Relaxed point defects in LaYLi6As4 (P-3m1)

Each is one defect in a periodic cell, named by the atoms that it adds and removes. Nearby atoms may have rearranged, and its site needn't be the most stable one. Unless it was free, the lattice is the bulk crystal's, which may come from another functional.

Y in place of one As atom (As27La7Li42Y8, charge +2, atomic moments summing to 1.4 μB), loosely relaxed in r2SCAN:
84
Lattice="-8.5694 -7.4213 0 -10.7117 3.7106 0 0 0 -13.8507" pbc="T T T"
La -15.003 -3.718 -13.833
La -12.854 -0.01 -13.84
La -8.566 -0.014 -13.837
La -4.276 -0.009 -13.837
As -8.577 -4.958 -11.987
As -10.702 -1.27 -11.971
As -15.026 -1.236 -11.968
As -2.125 -1.23 -11.972
As -12.848 -4.953 -11.946
As -6.438 -1.252 -11.948
As -8.575 2.469 -11.945
Li -12.873 -2.454 -11.324
Li -4.262 -2.474 -11.338
Li -10.726 1.211 -11.331
Li -6.429 1.234 -11.263
Li -10.703 -6.196 -11.239
Li -17.143 -2.466 -11.246
Li -8.58 -2.489 -11.237
Li -14.934 -3.744 -10.353
Li -10.779 -3.739 -10.415
Li -6.408 -3.656 -10.393
Li -4.357 -0.061 -10.366
Li -8.591 0.074 -10.38
Li -10.666 3.669 -10.395
Li -12.858 0.005 -10.309
Li -8.574 -4.943 -9.463
Li -12.857 -4.989 -9.289
Li -10.687 -1.326 -9.336
Li -15.068 -1.214 -9.334
Li -6.465 -1.222 -9.294
Li -2.09 -1.175 -9.344
Li -8.545 2.478 -9.286
As -12.985 -2.425 -8.682
As -4.17 -2.373 -8.711
As -10.693 1.086 -8.696
As -6.424 1.235 -8.576
As -10.594 -6.119 -8.422
As -8.555 -2.611 -8.399
As -17.236 -2.421 -8.441
Y -11.115 -3.491 -6.988
Y -6.025 -3.409 -6.966
Y -10.73 3.211 -6.961
Y -15.093 -3.715 -6.875
Y -8.537 -0.072 -6.878
Y -12.855 0 -6.902
Y -4.251 0.056 -6.887
Y -8.463 -5.056 -6.487
As -12.88 -4.932 -5.204
As -10.765 -1.257 -5.201
As -2.149 -1.296 -5.195
As -15.025 -1.216 -5.198
As -6.36 -1.204 -5.165
As -8.569 2.403 -5.193
Li -10.752 -6.241 -4.516
Li -12.918 -2.454 -4.467
Li -8.545 -2.436 -4.535
Li -10.705 1.163 -4.453
Li -6.419 1.233 -4.497
Li -17.057 -2.568 -4.442
Li -4.24 -2.461 -4.443
Li -10.784 -3.664 -3.505
Li -6.348 -3.675 -3.504
Li -12.85 -0.014 -3.472
Li -4.318 -0.005 -3.467
Li -10.716 3.604 -3.48
Li -14.952 -3.767 -3.423
Li -8.53 0.005 -3.432
Li -8.566 -4.96 -2.599
Li -12.84 -4.965 -2.525
Li -14.99 -1.25 -2.525
Li -2.153 -1.255 -2.526
Li -10.71 -1.24 -2.532
Li -6.416 -1.244 -2.514
Li -8.562 2.456 -2.519
As -10.694 -6.188 -1.879
As -17.146 -2.481 -1.867
As -8.567 -2.491 -1.889
As -12.855 -2.484 -1.829
As -4.282 -2.481 -1.813
As -10.709 1.23 -1.827
As -6.419 1.235 -1.822
La -10.706 -3.723 -0.017
La -6.434 -3.715 -0.011
La -10.71 3.702 -0.01

Y in place of one As atom (As27La7Li42Y8, charge +4), relaxed in r2SCAN:
84
Lattice="-8.5694 -7.4213 0 -10.7117 3.7106 0 0 0 -13.8507" pbc="T T T"
As -10.765 -1.325 -12.052
As -2.071 -1.226 -12.05
As -12.86 -4.945 -12.016
As -6.387 -1.273 -12.018
As -15.054 -1.177 -12.045
As -8.58 2.439 -12.011
Li -10.907 -6.306 -11.365
Li -16.934 -2.609 -11.351
Li -13 -2.4 -11.442
Li -4.14 -2.412 -11.446
Li -10.723 1.071 -11.443
Li -6.43 1.208 -11.358
Li -8.575 -2.206 -11.333
Li -14.826 -3.849 -10.355
Li -11.187 -3.49 -10.437
Li -5.978 -3.433 -10.433
Li -4.451 -0.095 -10.369
Li -10.674 3.191 -10.432
Li -12.857 -0.01 -10.331
Li -8.564 0.235 -10.311
Y -8.566 -4.937 -10.123
Li -10.695 -1.247 -9.351
Li -2.144 -1.229 -9.35
Li -12.835 -5.019 -9.288
Li -15 -1.259 -9.349
Li -6.482 -1.222 -9.293
Li -8.52 2.528 -9.27
As -10.599 -6.127 -8.66
As -12.902 -2.468 -8.676
As -17.234 -2.401 -8.652
As -4.241 -2.436 -8.675
As -10.679 1.191 -8.682
As -8.575 -2.584 -8.641
As -6.42 1.236 -8.644
Li -8.566 -4.951 -7.524
Y -14.984 -3.733 -6.924
Y -10.918 -3.593 -6.883
Y -6.206 -3.601 -6.887
Y -12.848 -0.007 -6.947
Y -8.566 0.013 -6.922
Y -4.305 -0.015 -6.925
Y -10.717 3.464 -6.875
As -12.879 -4.962 -5.283
As -2.15 -1.263 -5.275
As -14.979 -1.245 -5.277
As -10.719 -1.235 -5.274
As -6.418 -1.23 -5.284
As -8.564 2.441 -5.279
As -8.575 -4.963 -5.197
Li -10.714 -6.192 -4.605
Li -17.139 -2.481 -4.607
Li -8.565 -2.486 -4.616
Li -6.429 1.229 -4.57
Li -12.865 -2.482 -4.525
Li -4.275 -2.473 -4.527
Li -10.71 1.215 -4.527
Li -8.568 -7.389 -3.554
Li -10.661 -3.738 -3.559
Li -6.457 -3.745 -3.557
Li -12.856 -0.009 -3.563
Li -15.01 -3.738 -3.533
Li -8.549 -0.018 -3.548
Li -4.291 0.006 -3.541
Li -12.849 -4.952 -2.616
Li -8.561 -4.96 -2.591
Li -10.705 -1.252 -2.609
Li -6.423 -1.25 -2.612
Li -14.998 -1.247 -2.612
Li -2.137 -1.244 -2.613
Li -8.572 2.462 -2.612
As -10.695 -6.195 -1.895
As -17.14 -2.478 -1.896
As -12.852 -2.483 -1.892
As -8.569 -2.494 -1.898
As -4.284 -2.478 -1.892
As -10.704 1.234 -1.888
As -6.427 1.232 -1.909
La -15.031 -3.724 -0.067
La -10.759 -3.709 -0.116
La -6.39 -3.684 -0.115
La -12.85 -0.006 -0.087
La -8.554 -0.035 -0.074
La -4.272 0.018 -0.074
La -10.701 3.667 -0.11

Y in place of one As atom (As27La7Li42Y8, charge +6), loosely relaxed in r2SCAN:
84
Lattice="-8.5694 -7.4213 0 -10.7117 3.7106 0 0 0 -13.8507" pbc="T T T"
As -10.747 -1.37 -12.062
As -2.01 -1.204 -12.059
As -15.069 -1.145 -12.059
As -12.831 -4.918 -12.021
As -6.406 -1.281 -12.018
As -8.611 2.481 -12.023
Li -13.013 -2.391 -11.446
Li -4.118 -2.376 -11.431
Li -10.703 1.043 -11.441
Li -6.428 1.235 -11.384
Li -11.088 -6.413 -11.197
Li -16.768 -2.666 -11.213
Li -8.573 -2.071 -11.216
Li -11.213 -3.48 -10.385
Li -5.974 -3.414 -10.402
Li -10.664 3.145 -10.38
Li -14.717 -3.903 -10.283
Li -4.602 -0.151 -10.264
Li -12.852 -0.016 -10.303
Li -8.543 0.326 -10.274
Y -8.582 -4.961 -10.153
Li -14.996 -1.253 -9.337
Li -10.698 -1.241 -9.345
Li -2.151 -1.246 -9.337
Li -12.812 -5.04 -9.226
Li -6.532 -1.245 -9.228
Li -8.511 2.546 -9.23
As -10.576 -6.137 -8.675
As -8.594 -2.637 -8.673
As -12.907 -2.474 -8.669
As -17.269 -2.384 -8.682
As -4.253 -2.435 -8.669
As -10.675 1.184 -8.675
As -6.422 1.229 -8.649
Li -8.578 -4.964 -7.53
Y -12.855 -0.013 -6.953
Y -14.967 -3.733 -6.921
Y -10.911 -3.591 -6.879
Y -6.222 -3.619 -6.879
Y -8.578 0.013 -6.917
Y -4.316 -0.026 -6.914
Y -10.723 3.458 -6.877
As -12.877 -4.966 -5.291
As -14.984 -1.256 -5.283
As -2.158 -1.263 -5.281
As -10.718 -1.234 -5.281
As -6.429 -1.235 -5.29
As -8.564 2.445 -5.286
As -8.574 -4.963 -5.212
Li -10.714 -6.192 -4.628
Li -17.139 -2.481 -4.624
Li -8.571 -2.488 -4.623
Li -6.428 1.229 -4.575
Li -12.863 -2.482 -4.546
Li -4.282 -2.478 -4.547
Li -10.712 1.216 -4.545
Li -8.56 -7.375 -3.606
Li -15.009 -3.727 -3.56
Li -10.658 -3.746 -3.598
Li -6.471 -3.749 -3.59
Li -12.855 -0.004 -3.589
Li -8.542 -0.015 -3.566
Li -4.277 0.015 -3.557
Li -2.12 -1.232 -2.65
Li -8.563 -4.958 -2.6
Li -12.855 -4.948 -2.642
Li -10.701 -1.258 -2.644
Li -15.002 -1.239 -2.645
Li -6.415 -1.244 -2.637
Li -8.561 2.466 -2.636
As -10.693 -6.185 -1.901
As -17.14 -2.46 -1.895
As -12.859 -2.466 -1.921
As -8.566 -2.495 -1.892
As -4.259 -2.466 -1.92
As -10.697 1.218 -1.914
As -6.42 1.235 -1.906
La -10.837 -3.667 -0.187
La -6.309 -3.644 -0.17
La -10.7 3.592 -0.188
La -15.052 -3.704 -0.072
La -8.538 -0.053 -0.075
La -12.846 -0.006 -0.085
La -4.241 0.06 -0.077

Y in place of one As atom (As27La7Li42Y8, charge -2), loosely relaxed in r2SCAN:
84
Lattice="-8.5694 -7.4213 0 -10.7117 3.7106 0 0 0 -13.8507" pbc="T T T"
La -15.037 -3.707 -13.844
La -8.58 -0.051 -13.849
Y -8.482 -4.857 -12.239
As -12.873 -4.967 -11.959
As -14.992 -1.256 -11.951
As -6.404 -1.283 -11.96
As -2.181 -1.27 -11.959
As -10.727 -1.23 -11.951
As -8.56 2.44 -11.942
Li -4.278 -2.512 -11.36
Li -12.858 -2.473 -11.33
Li -10.742 1.249 -11.338
Li -6.438 1.193 -11.32
Li -10.882 -6.307 -11.241
Li -16.914 -2.635 -11.151
Li -8.583 -2.18 -11.111
Li -4.393 -0.115 -10.376
Li -12.87 0.006 -10.395
Li -14.831 -3.823 -10.327
Li -10.821 -3.662 -10.287
Li -6.268 -3.65 -10.282
Li -8.621 0.208 -10.283
Li -10.722 3.611 -10.274
Li -12.822 -5.019 -9.286
Li -14.962 -1.28 -9.297
Li -10.716 -1.213 -9.289
Li -6.472 -1.229 -9.281
Li -2.171 -1.248 -9.309
Li -8.536 2.52 -9.257
Li -8.553 -4.933 -9.146
As -10.678 -6.186 -8.601
As -17.134 -2.461 -8.571
As -12.834 -2.503 -8.614
As -8.58 -2.467 -8.563
As -4.298 -2.481 -8.621
As -6.419 1.236 -8.611
As -10.704 1.259 -8.621
Y -14.978 -3.721 -6.914
Y -10.711 -3.719 -6.903
Y -6.419 -3.711 -6.904
Y -12.854 -0.005 -6.929
Y -8.577 0.008 -6.906
Y -4.286 -0.018 -6.922
Y -10.713 3.707 -6.904
As -12.864 -4.963 -5.259
As -2.149 -1.264 -5.261
As -14.981 -1.239 -5.268
As -10.726 -1.23 -5.265
As -6.42 -1.236 -5.259
As -8.567 2.448 -5.264
As -8.573 -4.959 -5.242
Li -10.721 -6.204 -4.563
Li -17.121 -2.494 -4.587
Li -8.576 -2.461 -4.588
Li -12.85 -2.487 -4.532
Li -4.295 -2.483 -4.536
Li -10.711 1.242 -4.534
Li -6.428 1.227 -4.534
Li -8.549 -7.383 -3.472
Li -6.48 -3.753 -3.505
Li -15.022 -3.714 -3.452
Li -10.663 -3.747 -3.491
Li -12.854 0.004 -3.491
Li -8.582 -0.037 -3.47
Li -4.263 0 -3.468
Li -12.86 -4.95 -2.561
Li -10.733 -1.254 -2.564
Li -6.413 -1.253 -2.57
Li -14.995 -1.237 -2.572
Li -2.124 -1.244 -2.553
Li -8.58 2.443 -2.56
Li -8.57 -4.965 -2.437
As -10.757 -6.214 -1.955
As -17.099 -2.518 -1.991
As -8.578 -2.437 -1.987
As -12.871 -2.487 -1.88
As -4.269 -2.475 -1.884
As -10.717 1.219 -1.879
As -6.432 1.227 -1.869
La -6.502 -3.777 -0.114
La -10.635 -3.746 -0.08
La -8.552 -7.314 -0.037
La -12.852 -0.01 -0.003
La -4.265 -0.013 -0.005

Y in place of one As atom (As27La7Li42Y8, charge +3, atomic moments summing to 0.5 μB), loosely relaxed in r2SCAN:
84
Lattice="-8.5694 -7.4213 0 -10.7117 3.7106 0 0 0 -13.8507" pbc="T T T"
As -10.755 -1.31 -12.053
As -12.906 -4.931 -12.007
As -6.367 -1.254 -12.022
As -15.029 -1.182 -12.048
As -2.076 -1.222 -12.04
As -8.571 2.404 -12.014
Li -10.939 -6.283 -11.36
Li -12.991 -2.4 -11.434
Li -4.144 -2.413 -11.443
Li -8.557 -2.216 -11.354
Li -10.727 1.084 -11.44
Li -6.436 1.201 -11.368
Li -16.909 -2.637 -11.315
Li -5.997 -3.455 -10.453
Li -11.178 -3.516 -10.449
Li -4.455 -0.092 -10.365
Li -10.637 3.209 -10.431
Li -14.818 -3.874 -10.348
Li -12.862 -0.01 -10.334
Li -8.57 0.217 -10.324
Y -8.579 -4.946 -10.217
Li -15.003 -1.276 -9.36
Li -10.689 -1.253 -9.36
Li -2.141 -1.222 -9.358
Li -12.837 -5.023 -9.283
Li -6.483 -1.233 -9.306
Li -8.506 2.514 -9.277
As -10.605 -6.123 -8.671
As -8.572 -2.591 -8.661
As -12.894 -2.47 -8.674
As -17.231 -2.414 -8.667
As -4.246 -2.447 -8.682
As -10.679 1.195 -8.681
As -6.419 1.223 -8.642
Li -8.567 -4.956 -7.58
Y -12.845 -0.004 -6.957
Y -15.009 -3.717 -6.948
Y -10.898 -3.603 -6.89
Y -6.228 -3.612 -6.906
Y -8.568 -0.013 -6.944
Y -4.289 -0.01 -6.944
Y -10.717 3.476 -6.885
As -12.885 -4.961 -5.286
As -2.155 -1.266 -5.277
As -14.978 -1.245 -5.273
As -10.722 -1.232 -5.269
As -6.415 -1.233 -5.278
As -8.564 2.438 -5.275
As -8.576 -4.962 -5.226
Li -10.715 -6.189 -4.603
Li -17.145 -2.48 -4.606
Li -8.566 -2.487 -4.607
Li -6.429 1.228 -4.572
Li -12.864 -2.482 -4.524
Li -4.278 -2.474 -4.532
Li -10.714 1.22 -4.523
Li -8.575 -7.391 -3.524
Li -15.01 -3.733 -3.531
Li -10.669 -3.734 -3.537
Li -6.45 -3.738 -3.548
Li -12.859 -0.008 -3.545
Li -8.552 -0.012 -3.537
Li -4.286 0.007 -3.531
Li -8.563 -4.953 -2.592
Li -12.848 -4.949 -2.606
Li -15 -1.246 -2.6
Li -10.706 -1.245 -2.591
Li -6.425 -1.248 -2.601
Li -2.135 -1.238 -2.596
Li -8.573 2.471 -2.596
As -10.697 -6.186 -1.897
As -17.144 -2.468 -1.892
As -12.852 -2.48 -1.888
As -8.57 -2.492 -1.892
As -4.287 -2.474 -1.892
As -6.425 1.237 -1.91
As -10.701 1.251 -1.88
La -15.023 -3.717 -0.057
La -10.751 -3.71 -0.087
La -6.396 -3.675 -0.087
La -12.852 0.003 -0.073
La -8.556 -0.026 -0.058
La -4.269 0.016 -0.066
La -10.705 3.707 -0.058

Y in place of one As atom (As27La7Li42Y8, charge +1, atomic moments summing to 0.8 μB), loosely relaxed in r2SCAN:
84
Lattice="-8.5694 -7.4213 0 -10.7117 3.7106 0 0 0 -13.8507" pbc="T T T"
La -15.001 -3.717 -13.827
La -12.854 -0.01 -13.827
La -8.564 -0.018 -13.824
La -4.268 -0.001 -13.832
As -8.573 -4.961 -11.998
As -10.702 -1.269 -11.97
As -6.433 -1.255 -11.952
As -15.024 -1.237 -11.968
As -2.124 -1.228 -11.968
As -12.85 -4.953 -11.949
As -8.576 2.468 -11.943
Li -12.874 -2.453 -11.318
Li -4.261 -2.474 -11.334
Li -10.725 1.211 -11.315
Li -6.428 1.229 -11.257
Li -10.702 -6.192 -11.235
Li -17.142 -2.464 -11.241
Li -8.579 -2.491 -11.231
Li -10.793 -3.731 -10.379
Li -6.391 -3.651 -10.363
Li -10.667 3.663 -10.365
Li -14.927 -3.748 -10.331
Li -4.35 -0.068 -10.341
Li -12.866 0.008 -10.287
Li -8.59 0.067 -10.344
Li -8.577 -4.941 -9.482
Li -12.857 -4.997 -9.277
Li -10.703 -1.315 -9.312
Li -15.066 -1.227 -9.321
Li -6.455 -1.23 -9.277
Li -2.089 -1.183 -9.317
Li -8.54 2.478 -9.262
As -12.98 -2.434 -8.677
As -4.18 -2.388 -8.702
As -10.685 1.105 -8.681
As -6.422 1.226 -8.574
As -10.607 -6.115 -8.44
As -8.556 -2.592 -8.431
As -17.236 -2.414 -8.449
Y -11.105 -3.529 -6.953
Y -15.063 -3.713 -6.867
Y -6.04 -3.461 -6.933
Y -8.554 -0.073 -6.88
Y -12.874 0.005 -6.884
Y -4.249 0.044 -6.875
Y -10.733 3.231 -6.936
Y -8.491 -4.982 -6.544
As -12.933 -4.931 -5.189
As -10.743 -1.252 -5.194
As -2.164 -1.3 -5.195
As -14.96 -1.235 -5.187
As -6.353 -1.201 -5.161
As -8.585 2.393 -5.189
Li -10.746 -6.202 -4.588
Li -17.067 -2.521 -4.51
Li -12.887 -2.459 -4.466
Li -4.242 -2.467 -4.454
Li -8.533 -2.437 -4.538
Li -10.716 1.167 -4.463
Li -6.438 1.232 -4.506
Li -14.965 -3.757 -3.476
Li -10.773 -3.691 -3.534
Li -6.35 -3.692 -3.54
Li -12.854 -0.026 -3.494
Li -8.539 0.005 -3.454
Li -4.307 0.013 -3.501
Li -10.714 3.62 -3.514
Li -8.557 -4.959 -2.629
Li -12.851 -4.963 -2.53
Li -14.988 -1.257 -2.53
Li -2.153 -1.254 -2.538
Li -10.708 -1.249 -2.538
Li -6.413 -1.246 -2.523
Li -8.564 2.459 -2.531
As -10.698 -6.186 -1.894
As -17.147 -2.48 -1.873
As -8.565 -2.492 -1.886
As -12.852 -2.484 -1.821
As -4.278 -2.484 -1.813
As -10.708 1.228 -1.825
As -6.425 1.232 -1.815
La -8.573 -7.417 -0.005
La -10.706 -3.734 -0.005
La -6.437 -3.722 -0.002

Y in place of one As atom (As27La7Li42Y8, charge +5, atomic moments summing to 0.3 μB), relaxed in r2SCAN:
84
Lattice="-8.5694 -7.4213 0 -10.7117 3.7106 0 0 0 -13.8507" pbc="T T T"
As -10.761 -1.352 -12.054
As -15.065 -1.164 -12.053
As -2.046 -1.225 -12.056
As -12.852 -4.934 -12.02
As -6.396 -1.282 -12.017
As -8.595 2.453 -12.016
Li -13.01 -2.398 -11.444
Li -4.13 -2.4 -11.442
Li -10.716 1.055 -11.442
Li -6.431 1.217 -11.369
Li -11 -6.364 -11.28
Li -16.841 -2.649 -11.272
Li -8.576 -2.107 -11.254
Li -11.213 -3.484 -10.397
Li -5.961 -3.418 -10.4
Li -10.673 3.165 -10.398
Li -14.767 -3.88 -10.312
Li -4.524 -0.129 -10.314
Li -12.856 -0.012 -10.312
Li -8.557 0.3 -10.279
Y -8.566 -4.934 -10.152
Li -12.825 -5.033 -9.26
Li -14.995 -1.258 -9.342
Li -10.697 -1.242 -9.344
Li -6.506 -1.229 -9.264
Li -2.148 -1.236 -9.343
Li -8.515 2.544 -9.246
As -10.583 -6.125 -8.684
As -8.583 -2.602 -8.657
As -12.905 -2.47 -8.673
As -17.249 -2.388 -8.678
As -4.244 -2.435 -8.672
As -10.678 1.19 -8.679
As -6.421 1.234 -8.647
Li -8.569 -4.954 -7.543
Y -14.973 -3.732 -6.919
Y -10.914 -3.594 -6.881
Y -6.211 -3.606 -6.884
Y -12.849 -0.009 -6.946
Y -8.571 0.014 -6.918
Y -4.31 -0.024 -6.918
Y -10.716 3.465 -6.875
As -12.877 -4.966 -5.292
As -2.153 -1.261 -5.28
As -14.981 -1.25 -5.282
As -10.717 -1.236 -5.279
As -6.422 -1.232 -5.29
As -8.564 2.445 -5.285
As -8.575 -4.964 -5.211
Li -10.713 -6.192 -4.612
Li -17.139 -2.481 -4.614
Li -8.566 -2.487 -4.62
Li -6.429 1.229 -4.573
Li -12.863 -2.482 -4.536
Li -4.276 -2.475 -4.536
Li -10.71 1.216 -4.535
Li -8.565 -7.384 -3.574
Li -10.66 -3.739 -3.577
Li -6.462 -3.747 -3.574
Li -12.854 -0.008 -3.571
Li -8.548 -0.018 -3.555
Li -4.286 0.007 -3.551
Li -15.009 -3.735 -3.546
Li -12.851 -4.953 -2.63
Li -8.564 -4.959 -2.595
Li -10.703 -1.252 -2.625
Li -14.998 -1.247 -2.629
Li -6.422 -1.248 -2.626
Li -2.133 -1.241 -2.628
Li -8.568 2.463 -2.624
As -10.694 -6.192 -1.896
As -17.142 -2.47 -1.898
As -12.855 -2.481 -1.905
As -8.569 -2.496 -1.899
As -4.278 -2.476 -1.903
As -10.703 1.23 -1.895
As -6.425 1.231 -1.908
La -10.794 -3.688 -0.157
La -6.351 -3.658 -0.156
La -10.696 3.622 -0.155
La -15.043 -3.721 -0.078
La -12.847 -0.007 -0.095
La -8.547 -0.041 -0.082
La -4.263 0.03 -0.084

Y in place of one As atom (As27La7Li42Y8, charge -1, atomic moments summing to 0.6 μB), loosely relaxed in r2SCAN:
84
Lattice="-8.5694 -7.4213 0 -10.7117 3.7106 0 0 0 -13.8507" pbc="T T T"
Y -8.503 -4.765 -12.116
As -12.892 -4.976 -11.96
As -14.991 -1.256 -11.972
As -6.407 -1.307 -11.979
As -2.16 -1.258 -11.985
As -10.74 -1.232 -11.96
As -8.559 2.43 -11.955
Li -4.257 -2.504 -11.356
Li -12.873 -2.476 -11.33
Li -10.743 1.239 -11.335
Li -6.45 1.176 -11.324
Li -10.91 -6.299 -11.235
Li -16.905 -2.646 -11.147
Li -8.596 -2.091 -11.094
Li -4.401 -0.107 -10.357
Li -12.865 0 -10.375
Li -14.831 -3.846 -10.314
Li -6.235 -3.639 -10.26
Li -10.715 3.601 -10.261
Li -10.858 -3.639 -10.245
Li -8.629 0.252 -10.242
Li -12.829 -5.022 -9.275
Li -14.958 -1.285 -9.302
Li -10.717 -1.208 -9.282
Li -6.471 -1.23 -9.278
Li -2.167 -1.249 -9.312
Li -8.537 2.53 -9.245
Li -8.545 -4.95 -9.061
As -10.679 -6.182 -8.614
As -17.127 -2.463 -8.574
As -12.839 -2.501 -8.614
As -8.58 -2.483 -8.59
As -4.291 -2.482 -8.625
As -6.426 1.233 -8.613
As -10.702 1.259 -8.62
Y -14.98 -3.721 -6.913
Y -10.722 -3.717 -6.901
Y -6.407 -3.715 -6.905
Y -12.853 -0.004 -6.93
Y -8.578 0.007 -6.908
Y -4.288 -0.021 -6.926
Y -10.714 3.699 -6.903
As -12.866 -4.966 -5.265
As -2.15 -1.26 -5.272
As -14.987 -1.242 -5.266
As -10.726 -1.233 -5.274
As -6.424 -1.24 -5.272
As -8.57 2.451 -5.262
As -8.571 -4.96 -5.249
Li -10.722 -6.202 -4.569
Li -17.124 -2.492 -4.573
Li -8.58 -2.462 -4.591
Li -12.849 -2.492 -4.536
Li -4.294 -2.481 -4.546
Li -10.716 1.238 -4.545
Li -6.432 1.224 -4.541
Li -8.561 -7.387 -3.498
Li -10.66 -3.751 -3.493
Li -15.004 -3.736 -3.467
Li -6.485 -3.742 -3.529
Li -12.849 -0.009 -3.509
Li -8.583 -0.036 -3.488
Li -4.266 0.008 -3.491
Li -12.852 -4.957 -2.565
Li -14.993 -1.25 -2.589
Li -10.726 -1.262 -2.575
Li -2.131 -1.253 -2.58
Li -6.415 -1.242 -2.591
Li -8.575 2.441 -2.573
Li -8.565 -4.965 -2.441
As -10.748 -6.224 -1.951
As -8.571 -2.434 -1.985
As -17.108 -2.516 -1.943
As -12.865 -2.491 -1.883
As -4.271 -2.474 -1.893
As -10.724 1.212 -1.889
As -6.43 1.225 -1.87
La -10.639 -3.733 -0.054
La -6.427 -3.701 -0.131
La -8.57 -7.419 -0.047
La -15.012 -3.734 -0.002
La -12.851 -0.028 -0.012
La -8.586 -0.039 0
La -4.265 -0.011 -0.015

Y in place of one Li atom (As28La7Li41Y8, charge +2), loosely relaxed in r2SCAN:
84
Lattice="-8.5694 -7.4213 0 -10.7117 3.7106 0 0 0 -13.8507" pbc="T T T"
As -8.573 -4.982 -11.961
As -12.906 -4.93 -12.012
As -10.705 -1.283 -12.007
As -14.962 -1.209 -12.011
As -6.431 -1.24 -11.994
As -2.119 -1.218 -11.961
As -8.601 2.485 -11.963
Li -10.859 -6.1 -11.389
Li -17 -2.384 -11.391
Li -10.715 1.077 -11.386
Li -12.854 -2.472 -11.293
Li -8.56 -2.469 -11.28
Li -4.292 -2.461 -11.282
Li -6.435 1.23 -11.28
Y -8.57 -7.419 -10.326
Li -14.984 -3.717 -10.339
Li -10.706 -3.687 -10.333
Li -6.422 -3.688 -10.313
Li -12.881 -0.007 -10.335
Li -8.568 -0.005 -10.322
Li -4.299 -0.004 -10.312
Li -12.844 -4.939 -9.308
Li -14.996 -1.247 -9.302
Li -10.722 -1.231 -9.306
Li -6.429 -1.232 -9.299
Li -8.57 -4.789 -9.163
Li -2.273 -1.317 -9.151
Li -8.432 2.401 -9.158
As -10.678 -6.192 -8.64
As -17.164 -2.483 -8.641
As -12.85 -2.467 -8.616
As -4.319 -2.495 -8.597
As -8.575 -2.42 -8.597
As -6.377 1.225 -8.595
As -10.706 1.278 -8.636
Y -14.959 -3.716 -6.908
Y -10.724 -3.675 -6.907
Y -6.425 -3.688 -6.9
Y -12.881 -0.029 -6.904
Y -8.549 -0.015 -6.899
Y -4.307 -0.006 -6.897
Y -0.001 0.001 -6.795
As -15.003 -1.245 -5.251
As -10.717 -1.235 -5.252
As -12.854 -4.952 -5.249
As -8.581 -4.946 -5.248
As -6.433 -1.242 -5.233
As -2.149 -1.248 -5.246
As -8.567 2.47 -5.248
Li -10.722 -6.182 -4.553
Li -17.135 -2.467 -4.555
Li -10.709 1.229 -4.553
Li -12.855 -2.474 -4.549
Li -8.576 -2.474 -4.547
Li -4.284 -2.477 -4.544
Li -6.427 1.239 -4.545
Li -19.278 -3.71 -3.52
Li -14.989 -3.704 -3.535
Li -10.717 -3.711 -3.532
Li -6.426 -3.705 -3.523
Li -12.843 -0.009 -3.536
Li -8.562 -0.007 -3.524
Li -4.289 -0.004 -3.522
Li -12.854 -4.949 -2.588
Li -8.569 -4.939 -2.589
Li -14.992 -1.234 -2.59
Li -10.705 -1.241 -2.587
Li -6.425 -1.238 -2.578
Li -2.144 -1.245 -2.589
Li -8.557 2.47 -2.59
As -10.713 -6.183 -1.882
As -17.132 -2.463 -1.885
As -12.85 -2.47 -1.878
As -8.568 -2.473 -1.867
As -4.279 -2.469 -1.868
As -10.7 1.234 -1.881
As -6.424 1.242 -1.87
La -10.709 3.71 -0.127
La -14.988 -3.704 -0.037
La -10.727 -3.71 -0.036
La -6.411 -3.689 -0.031
La -12.856 -0.005 -0.035
La -8.559 -0.018 -0.028
La -4.307 0.01 -0.027
